Relaxed structures from a DFT study of the aqueous cleavage of the Si-Si bond of Si(OH)3-SiH3 (a cluster model of silicon) by water (helped by HF); 3 further explicit waters

They can include metastable forms and fragments. Learned potentials proposed many of the starting structures.

The reactants' complex (1 F, 15 H, 7 O and 2 Si atoms, singlet), relaxed in B3LYP-D4 in a continuum of water:
25
pbc="F F F"
O 1.422 -0.059 -1.174
Si 0.732 -1.479 -0.746
O 1.122 -1.669 0.871
O -0.891 -1.519 -0.934
Si 1.647 -3.177 -2.069
O -2.452 0.255 0.291
F -1.636 0.42 2.935
O 0.84 2.19 0.23
O 0.693 0.583 2.409
O -1.673 2.783 -0.661
H 1.232 0.777 -0.674
H 0.745 -2.431 1.338
H -1.473 -0.852 -0.461
H 3.128 -3.196 -1.937
H 1.121 -4.501 -1.643
H 1.304 -2.974 -3.502
H -2.232 1.149 -0.054
H -2.233 0.297 1.246
H -0.617 0.494 2.725
H 1.445 2.944 0.159
H -0.041 2.508 -0.087
H 0.774 1.27 1.697
H 0.921 -0.26 1.947
H -1.737 2.901 -1.623
H -2.139 3.545 -0.281

The products' complex (1 F, 15 H, 7 O and 2 Si atoms, singlet), relaxed in B3LYP-D4 in a continuum of water:
25
pbc="F F F"
O -0.419 2.735 1.42
Si -0.403 1.133 1.087
O -1.866 0.694 0.53
O -0.043 0.383 2.515
Si -0.373 2.174 -2.803
O 0.814 0.789 0.069
F 1.713 -3.12 1.027
O -1.967 -1.564 -0.907
O 0.782 -1.663 -1.06
O 1.905 -1.475 2.777
H -0.688 3.343 0.715
H -1.95 -0.143 -0.006
H -0.697 0.388 3.23
H 1.105 2.102 -2.881
H -0.892 2.81 -4.041
H -0.942 0.811 -2.684
H -0.777 2.997 -1.637
H 1.273 -1.823 -1.881
H 1.163 -2.271 -0.388
H -2.359 -1.407 -1.779
H -1.004 -1.692 -1.077
H 1.824 -1.875 3.658
H 0.84 -0.092 -0.387
H 1.18 -0.8 2.715
H 1.783 -2.432 1.787

An intermediate (1 F, 15 H, 7 O and 2 Si atoms, singlet), relaxed in B3LYP-D4 in a continuum of water:
25
pbc="F F F"
O -0.68 1.057 0.27
Si -0.808 -0.587 -0.07
O -0.839 -1.654 1.212
O -2.59 -0.576 -0.19
Si -0.5 -1.324 -2.279
O 1.126 -0.688 0.175
F -4.051 -2.534 -0.123
O 2.074 0.146 2.52
O 2.609 1.121 -1.089
O 1.528 2.442 1.083
H -1.527 1.525 0.333
H -1.723 -1.882 1.534
H -2.967 0.028 -0.849
H -0.787 -2.784 -2.355
H -1.46 -0.643 -3.193
H 0.87 -1.109 -2.819
H 1.443 -0.501 1.108
H 1.669 -0.073 -0.402
H -3.444 -1.738 -0.154
H 1.944 1.081 2.237
H 1.484 0.025 3.28
H 2.359 1.808 -0.43
H 2.252 1.436 -1.934
H 1.361 3.367 1.317
H 0.657 2.058 0.816

An intermediate (1 F, 15 H, 7 O and 2 Si atoms, singlet), relaxed in B3LYP-D4 in a continuum of water:
25
pbc="F F F"
O -0.659 0.395 0.635
Si -0.905 -0.978 -0.368
O -1.427 -2.374 0.417
O -2.685 -0.505 -0.585
Si -0.556 -0.798 -2.696
O 0.776 -1.476 -0.185
F -4.316 -0.385 1.183
O 2.429 2.063 3.027
O 2.834 0.112 -0.673
O 1.461 1.803 0.63
H -1.454 0.931 0.775
H -2.387 -2.469 0.488
H -2.841 0.235 -1.19
H -0.763 -2.125 -3.349
H -1.502 0.145 -3.364
H 0.82 -0.359 -3.064
H 0.984 -1.898 0.664
H 2.092 -0.558 -0.579
H -3.617 -0.43 0.431
H 1.972 2.752 3.536
H 2.33 1.255 3.558
H 2.11 1.209 0.085
H 2.894 0.305 -1.621
H 0.585 1.257 0.67
H 1.825 1.893 1.575
